Relaxed point defects in MnCo4Al5 (P4/mmm)

Each is one defect in a periodic cell, named by the atoms that it adds and removes. Nearby atoms may have rearranged, and its site needn't be the most stable one. Unless it was free, the lattice is the bulk crystal's, which may come from another functional.

One Mn vacancy (Al80Co64Mn15, net moment 1.9 μB), relaxed in r2SCAN:
159
Lattice="5.7094 5.7094 0 5.7094 -5.7094 0 0 0 -28.8325" pbc="T T T"
Al 4.318 -4.318 -27.262
Al 1.391 -1.391 -27.262
Al 1.391 1.391 -27.262
Al 4.318 4.318 -27.262
Al 4.281 -1.429 -27.188
Al 7.138 -1.429 -27.188
Al 4.281 1.429 -27.188
Al 7.138 1.429 -27.188
Co 2.855 -2.855 -25.859
Co 5.709 -2.878 -25.859
Co 2.831 0 -25.859
Co 8.588 0 -25.859
Co 2.855 2.855 -25.859
Co 5.709 2.878 -25.859
Co 0 0 -25.809
Co 5.709 0 -25.83
Al 4.281 -4.281 -24.44
Al 1.428 -1.428 -24.44
Al 4.279 -1.43 -24.439
Al 7.14 -1.43 -24.439
Al 1.428 1.428 -24.44
Al 4.279 1.43 -24.439
Al 7.14 1.43 -24.439
Al 4.281 4.281 -24.44
Co 2.855 -2.855 -23.036
Co 5.709 -2.854 -23.037
Co 0 0 -23.022
Co 2.855 0 -23.037
Co 5.709 0 -23.036
Co 8.564 0 -23.037
Co 2.855 2.855 -23.036
Co 5.709 2.854 -23.037
Al 4.282 -4.282 -21.635
Al 1.427 -1.427 -21.635
Al 4.283 -1.427 -21.637
Al 7.136 -1.427 -21.637
Al 1.427 1.427 -21.635
Al 4.283 1.427 -21.637
Al 7.136 1.427 -21.637
Al 4.282 4.282 -21.635
Co 2.855 -2.855 -20.237
Co 5.709 -2.854 -20.236
Co 0 0 -20.232
Co 2.855 0 -20.236
Co 5.709 0 -20.236
Co 8.564 0 -20.236
Co 2.855 2.855 -20.237
Co 5.709 2.854 -20.236
Al 4.282 -4.282 -18.836
Al 1.427 -1.427 -18.836
Al 4.282 -1.427 -18.836
Al 7.137 -1.427 -18.836
Al 1.427 1.427 -18.836
Al 4.282 1.427 -18.836
Al 7.137 1.427 -18.836
Al 4.282 4.282 -18.836
Co 2.855 -2.855 -17.423
Co 5.709 -2.855 -17.423
Co 0 0 -17.422
Co 2.855 0 -17.423
Co 5.709 0 -17.423
Co 8.564 0 -17.423
Co 2.855 2.855 -17.423
Co 5.709 2.855 -17.423
Al 4.282 -4.282 -16.059
Al 1.427 -1.427 -16.059
Al 4.282 -1.427 -16.059
Al 7.137 -1.427 -16.059
Al 1.427 1.427 -16.059
Al 4.282 1.427 -16.059
Al 7.137 1.427 -16.059
Al 4.282 4.282 -16.059
Mn 2.855 -2.855 -14.416
Mn 5.709 -2.854 -14.416
Mn 0 0 -14.416
Mn 2.855 0 -14.416
Mn 5.709 0 -14.416
Mn 8.564 0 -14.416
Mn 2.855 2.855 -14.416
Mn 5.709 2.854 -14.416
Al 4.282 -4.282 -12.774
Al 1.427 -1.427 -12.774
Al 4.282 -1.427 -12.773
Al 7.137 -1.427 -12.773
Al 1.427 1.427 -12.774
Al 4.282 1.427 -12.773
Al 7.137 1.427 -12.773
Al 4.282 4.282 -12.774
Co 2.855 -2.855 -11.409
Co 5.709 -2.855 -11.41
Co 0 0 -11.411
Co 2.855 0 -11.41
Co 5.709 0 -11.409
Co 8.564 0 -11.41
Co 2.855 2.855 -11.409
Co 5.709 2.855 -11.41
Al 4.282 -4.282 -9.996
Al 1.427 -1.427 -9.996
Al 4.282 -1.427 -9.996
Al 7.137 -1.427 -9.996
Al 1.427 1.427 -9.996
Al 4.282 1.427 -9.996
Al 7.137 1.427 -9.996
Al 4.282 4.282 -9.996
Co 2.855 -2.855 -8.596
Co 5.709 -2.854 -8.596
Co 0 0 -8.6
Co 2.855 0 -8.596
Co 5.709 0 -8.596
Co 8.564 0 -8.596
Co 2.855 2.855 -8.596
Co 5.709 2.854 -8.596
Al 4.282 -4.282 -7.197
Al 1.427 -1.427 -7.197
Al 4.283 -1.427 -7.196
Al 7.136 -1.427 -7.196
Al 1.427 1.427 -7.197
Al 4.283 1.427 -7.196
Al 7.136 1.427 -7.196
Al 4.282 4.282 -7.197
Co 2.855 -2.855 -5.796
Co 5.709 -2.854 -5.796
Co 0 0 -5.81
Co 2.855 0 -5.796
Co 5.709 0 -5.796
Co 8.564 0 -5.796
Co 2.855 2.855 -5.796
Co 5.709 2.854 -5.796
Al 4.281 -4.281 -4.393
Al 1.428 -1.428 -4.393
Al 4.279 -1.43 -4.393
Al 7.14 -1.43 -4.393
Al 1.428 1.428 -4.393
Al 4.279 1.43 -4.393
Al 7.14 1.43 -4.393
Al 4.281 4.281 -4.393
Co 2.855 -2.855 -2.974
Co 5.709 -2.878 -2.973
Co 0 0 -3.023
Co 2.831 0 -2.973
Co 5.709 0 -3.003
Co 8.588 0 -2.973
Co 2.855 2.855 -2.974
Co 5.709 2.878 -2.973
Al 4.318 -4.318 -1.571
Al 1.391 -1.391 -1.571
Al 4.281 -1.429 -1.644
Al 7.138 -1.429 -1.644
Al 1.391 1.391 -1.571
Al 4.281 1.429 -1.644
Al 7.138 1.429 -1.644
Al 4.318 4.318 -1.571
Mn 2.855 -2.855 0
Mn 5.709 -2.766 0
Mn 2.943 0 0
Mn 5.709 0 0
Mn 8.476 0 0
Mn 5.709 2.766 0
Mn 2.855 2.855 0
